Relaxed structures: Im-3m Na(100) on I4/m Zr5Te4(110)

8 cells of Na(100) on 5 of Zr5Te4(110), with [02-1] along [1-13]; the film is strained by +3.4% and +2.1% in the plane and −3.1% along its normal. The learned potential PET-MAD placed the film on the substrate, for up to three pairs of terminations. DFT then relaxed up to 6 Å on each side of the interface, with the rest of the substrate held and the rest of the film rigid, and the same atoms of each slab alone.

The interface (Na48Te40Zr50), relaxed in r2SCAN+rVV10:
138
Lattice="5.8044 7.6397 0 -13.5437 7.6397 0 0 0 38.4" pbc="T T F"
Te -0.001 1.68 6.808
Te -9.675 9.32 6.808
Te -5.806 9.32 6.808
Te -1.936 9.32 6.808
Te 1.934 9.32 6.808
Zr -11.611 7.187 7.163
Zr -7.741 7.187 7.163
Zr -3.872 7.187 7.163
Zr -0.002 7.187 7.163
Zr 3.867 7.187 7.163
Te -5.805 5.065 7.589
Te -1.936 5.065 7.589
Te 1.934 5.065 7.589
Te -7.74 12.704 7.589
Te -3.87 12.704 7.589
Zr -1.934 2.435 8.892
Zr -11.608 10.075 8.892
Zr -7.738 10.075 8.892
Zr -3.869 10.075 8.892
Zr 0.001 10.075 8.892
Zr -9.675 7.628 9.412
Zr -5.805 7.628 9.412
Zr -1.935 7.628 9.412
Zr 1.934 7.628 9.412
Zr -7.74 15.268 9.412
Zr -7.737 5.177 9.815
Zr -3.868 5.177 9.815
Zr 0.002 5.177 9.815
Zr 3.871 5.177 9.815
Zr -5.803 12.817 9.815
Te -3.87 2.544 11.12
Te 0 2.544 11.12
Te -9.674 10.184 11.12
Te -5.804 10.184 11.12
Te -1.935 10.184 11.12
Zr -11.609 8.086 11.83
Zr -7.739 8.086 11.83
Zr -3.87 8.086 11.83
Zr 0 8.086 11.83
Zr 3.87 8.086 11.83
Te -9.674 5.884 11.908
Te -5.804 5.884 11.908
Te -1.935 5.884 11.908
Te 1.935 5.884 11.908
Te -7.739 13.523 11.908
Te -1.935 1.756 14.459
Zr -9.674 7.193 14.537
Zr -5.804 7.193 14.537
Zr -1.935 7.193 14.537
Zr 1.935 7.193 14.537
Te -11.609 9.396 14.459
Te -7.739 9.396 14.459
Te -3.87 9.396 14.459
Te 0 9.396 14.459
Zr -7.739 14.833 14.537
Te -7.733 5.11 15.229
Te -3.873 5.093 15.249
Te -0.004 5.101 15.226
Te 3.866 5.105 15.24
Te -5.812 12.732 15.251
Zr -0.036 2.503 16.541
Zr -9.652 10.145 16.543
Zr -5.814 10.132 16.543
Zr -1.913 10.159 16.52
Zr -3.875 2.495 16.573
Zr -11.619 7.626 16.973
Zr -7.73 7.636 16.977
Zr -3.828 7.629 16.982
Zr -0.022 7.639 17.001
Zr 3.862 7.647 16.988
Zr -5.81 5.137 17.444
Zr -1.914 5.082 17.429
Zr 1.916 5.147 17.422
Zr -7.762 12.731 17.444
Zr -3.849 12.772 17.429
Te 1.925 2.575 18.683
Te -3.833 10.185 18.671
Te -1.936 2.513 18.789
Te -7.72 10.124 18.758
Te -0.033 10.218 18.755
Zr 0.084 0.423 19.249
Zr -9.801 8.061 19.21
Zr -5.68 8.066 19.226
Zr -1.93 8.094 19.338
Zr 1.829 8.099 19.276
Te -3.811 5.857 19.549
Te 3.834 5.962 19.54
Te -0.016 5.856 19.593
Te -7.753 5.966 19.58
Te -5.832 13.433 19.565
Na -9.573 11.029 21.132
Na -3.744 11.548 21.374
Na 0.504 3.05 21.467
Na -5.747 4.522 21.463
Na -7.672 8.395 21.993
Na -2.809 2.177 22.125
Na -1.981 5.627 22.185
Na -11.182 7.407 22.27
Na 1.544 6.408 22.411
Na 4.875 6.618 22.365
Na -4.292 8.101 22.723
Na -0.704 9.166 22.777
Na -6.474 11.541 23.59
Na -8.067 5.72 24
Na -10.168 9.975 24.23
Na -0.158 1.242 24.562
Na 0.395 4.368 24.977
Na -4.787 4.715 25.104
Na 2.145 8.541 25.422
Na -3.366 10.48 25.462
Na -1.624 7.072 25.561
Na -9.176 12.916 25.597
Na -11.073 6.67 25.74
Na -7.032 8.69 25.665
Na -2.366 3.966 27.732
Na -8.171 5.876 27.732
Na 1.504 5.876 27.732
Na -4.301 7.786 27.732
Na 5.373 7.786 27.732
Na -10.105 9.696 27.732
Na -0.431 9.696 27.732
Na -6.236 11.606 27.732
Na 0.524 2.996 29.747
Na -5.28 4.906 29.747
Na -11.085 6.816 29.747
Na -1.411 6.816 29.747
Na -7.215 8.726 29.747
Na 2.459 8.726 29.747
Na -3.345 10.636 29.747
Na -9.15 12.546 29.747
Na -2.378 3.955 31.77
Na -8.182 5.865 31.77
Na 1.492 5.865 31.77
Na -4.313 7.775 31.77
Na 5.361 7.775 31.77
Na -10.117 9.685 31.77
Na -0.443 9.685 31.77
Na -6.247 11.595 31.77

The strained slab of Im-3m Na(100) alone (Na48), relaxed in r2SCAN+rVV10:
48
Lattice="5.8044 7.6397 0 -13.5437 7.6397 0 0 0 24" pbc="T T F"
Na -9.116 12.539 6.949
Na 0.558 2.99 6.967
Na -5.235 4.906 6.963
Na -11.039 6.812 6.955
Na -1.37 6.817 6.96
Na -7.168 8.719 6.963
Na 2.5 8.731 6.958
Na -3.308 10.639 6.956
Na -2.335 3.962 9.014
Na -8.14 5.862 9.013
Na 1.53 5.86 9
Na -4.275 7.773 9.014
Na 5.401 7.762 9.005
Na -10.068 9.684 9
Na -0.407 9.683 9.004
Na -6.214 11.591 9.01
Na 0.566 2.991 10.987
Na -5.239 4.899 10.994
Na -11.045 6.814 10.988
Na -1.366 6.816 10.993
Na -7.177 8.724 10.998
Na 2.497 8.724 10.992
Na -3.31 10.635 10.996
Na -9.117 12.54 10.997
Na -2.336 3.948 13.012
Na -8.14 5.858 13.012
Na 1.534 5.858 13.012
Na -4.271 7.768 13.012
Na 5.403 7.768 13.012
Na -10.075 9.678 13.012
Na -0.401 9.678 13.012
Na -6.205 11.588 13.012
Na 0.554 2.978 15.028
Na -5.25 4.888 15.028
Na -11.054 6.798 15.028
Na -1.38 6.798 15.028
Na -7.185 8.708 15.028
Na 2.489 8.708 15.028
Na -3.315 10.618 15.028
Na -9.12 12.528 15.028
Na -2.348 3.937 17.051
Na -8.152 5.847 17.051
Na 1.522 5.847 17.051
Na -4.282 7.757 17.051
Na 5.392 7.757 17.051
Na -10.087 9.667 17.051
Na -0.413 9.667 17.051
Na -6.217 11.577 17.051
